SnSc2Se4 (R-3m)

This crystal was derived from SnSb2Se4 (R-3m; itself a constructed crystal) by replacing Sb by Sc.

We optimised the atoms and lattice with plane-wave r2SCAN+rVV10 in VASP, keeping the symmetry. We then ran the hybrid HSE06 (VASP) and the hybrid TPSSh (VASP) on the result. For comparison we relaxed it with rev-vdW-DF2 (VASP).

Computing times, on virtual CPUs of a shared AMD EPYC server
Method | k-points | One run
r2SCAN+rVV10 (VASP) | 11×11×11 | 3.8 min on 8 CPUs
rev-vdW-DF2 (VASP) | 11×11×11 | 4.1 min on 2 CPUs
OFR2 (VASP) | 11×11×11 | 3 min on 4 CPUs
TPSSh (VASP) | 6×6×6 | 41 min on 16 CPUs
HSE06 (VASP) | 10×10×10 | 2.7 h on 16 CPUs
One run is the wall time to compute the 7-atom cell from scratch, at fixed geometry with those k-points, plus any analysis of its bands, orbitals and charges, which differs between methods. HSE06 (VASP) takes its exact exchange from every second k-point along each axis.

TPSSh is a global hybrid on the meta-GGA TPSS.

data_SnSc2Se4
_symmetry_space_group_name_H-M 'R-3m'
_symmetry_Int_Tables_number 166
_cell_length_a 3.958
_cell_length_b 3.958
_cell_length_c 38.991
_cell_angle_alpha 90
_cell_angle_beta 90
_cell_angle_gamma 120
loop_
_atom_site_label
_atom_site_fract_x
_atom_site_fract_y
_atom_site_fract_z
Se1 0 0 0.1261
Se2 0 0 0.285
Sn1 0 0 0
Sc1 0 0 0.4266

Sc has 6 Se at 2.62 to 2.88 Å; Sn has 6 Se at 2.96 Å.

Property | r2SCAN+rVV10 | HSE06 | rev-vdW-DF2 | TPSSh
Band gap (eV) | 0.94 | 1.27 | 0.69 | 1.25
Formation energy (eV/atom) | −1.452 | n/a | −1.304 | n/a
Volume per atom (Å³) | 25.19 | n/a | 25.11 | n/a
Harmonic-mean electron mass (m_e) | 1.025 | n/a | 1.135 | n/a
Harmonic-mean hole mass (m_e) | 0.65 | n/a | 0.58 | n/a

In r2SCAN+rVV10 the gap is indirect; the valence edge is mainly Se p; the conduction edge is mainly Sc d and Sn p.